Relaxed structures from a DFT study of atomic Br adsorbed on W(110)

They can include metastable forms and reference structures, such as a clean host or a free molecule. Learned potentials proposed many of the starting structures, and made any amorphous part.

A slab (BrW64), relaxed in rev-vdW-DF2 with the first 32 atoms held:
65
Lattice="10.9878 0 0 -3.6626 10.3594 0 0 0 22.5" pbc="T T F"
W 0 0 6
W 2.747 0 6
W 5.494 0 6
W 8.241 0 6
W -0.916 2.59 6
W 1.831 2.59 6
W 4.578 2.59 6
W 7.325 2.59 6
W -1.831 5.18 6
W 0.916 5.18 6
W 3.663 5.18 6
W 6.41 5.18 6
W -2.747 7.769 6
W 0 7.769 6
W 2.747 7.769 6
W 5.494 7.769 6
W 0.916 1.295 8.243
W 3.663 1.295 8.243
W 6.41 1.295 8.243
W 9.156 1.295 8.243
W 0 3.885 8.243
W 2.747 3.885 8.243
W 5.494 3.885 8.243
W 8.241 3.885 8.243
W -0.916 6.475 8.243
W 1.831 6.475 8.243
W 4.578 6.475 8.243
W 7.325 6.475 8.243
W -1.831 9.064 8.243
W 0.916 9.064 8.243
W 3.663 9.064 8.243
W 6.41 9.064 8.243
W 2.746 0 10.49
W 5.494 0 10.492
W 1.829 2.591 10.487
W 4.577 2.59 10.49
W 7.324 2.578 10.478
W 10.067 2.591 10.49
W 0.913 5.184 10.49
W 3.663 5.182 10.482
W 6.415 5.177 10.498
W 9.154 5.181 10.501
W -2.743 7.764 10.498
W 0.011 7.774 10.478
W 2.749 7.769 10.487
W 5.497 7.767 10.487
W 4.579 10.357 10.487
W 7.323 10.358 10.482
W 5.48 3.878 12.645
W -1.83 9.079 12.645
W 0.915 1.29 12.659
W 3.668 1.291 12.66
W 6.412 1.295 12.653
W 9.16 1.302 12.655
W 0.047 3.851 12.654
W 2.75 3.886 12.659
W 8.254 3.854 12.683
W -0.883 6.472 12.682
W 1.825 6.468 12.655
W 4.576 6.466 12.657
W 7.264 6.517 12.685
W 0.916 9.062 12.653
W 3.665 9.062 12.652
W 6.416 9.069 12.657
Br 8.585 5.583 14.772
